Relaxed crystal structures

Cd3Zn2TeSe4 (C2), relaxed in r2SCAN:
{"group": "C2", "cell": {"a": 13.459, "b": 6.035, "c": 9.571, "beta": 135.33}, "sites": [["Cd", "2a", 0, 0, 0], ["Cd", "4c", 0.2025, 0.9813, 0.6025], ["Zn", "4c", 0.1089, 0.5136, 0.8166], ["Te", "2b", 0, 0.2811, 0.5], ["Se", "4c", 0.2001, 0.2508, 0.0841], ["Se", "4c", 0.5897, 0.2318, 0.2908]]}

Hg2Cd2ZnSe5 (I-4m2), relaxed in r2SCAN:
{"group": "I-4m2", "cell": {"a": 4.265, "c": 30.524}, "sites": [["Hg", "4e", 0, 0, 0.1977], ["Cd", "4e", 0, 0, 0.406], ["Zn", "2a", 0, 0, 0], ["Se", "2c", 0, 0.5, 0.25], ["Se", "4f", 0, 0.5, 0.0425], ["Se", "4f", 0, 0.5, 0.6452]]}

Hg2Cd2ZnSe5 (C2), relaxed in r2SCAN:
{"group": "C2", "cell": {"a": 13.515, "b": 6.062, "c": 9.563, "beta": 135.02}, "sites": [["Zn", "2a", 0, 0, 0], ["Cd", "4c", 0.2044, 0.0011, 0.6031], ["Hg", "4c", 0.1001, 0.4999, 0.8063], ["Se", "2b", 0, 0.2477, 0.5], ["Se", "4c", 0.1907, 0.233, 0.0997], ["Se", "4c", 0.5949, 0.2697, 0.2843]]}
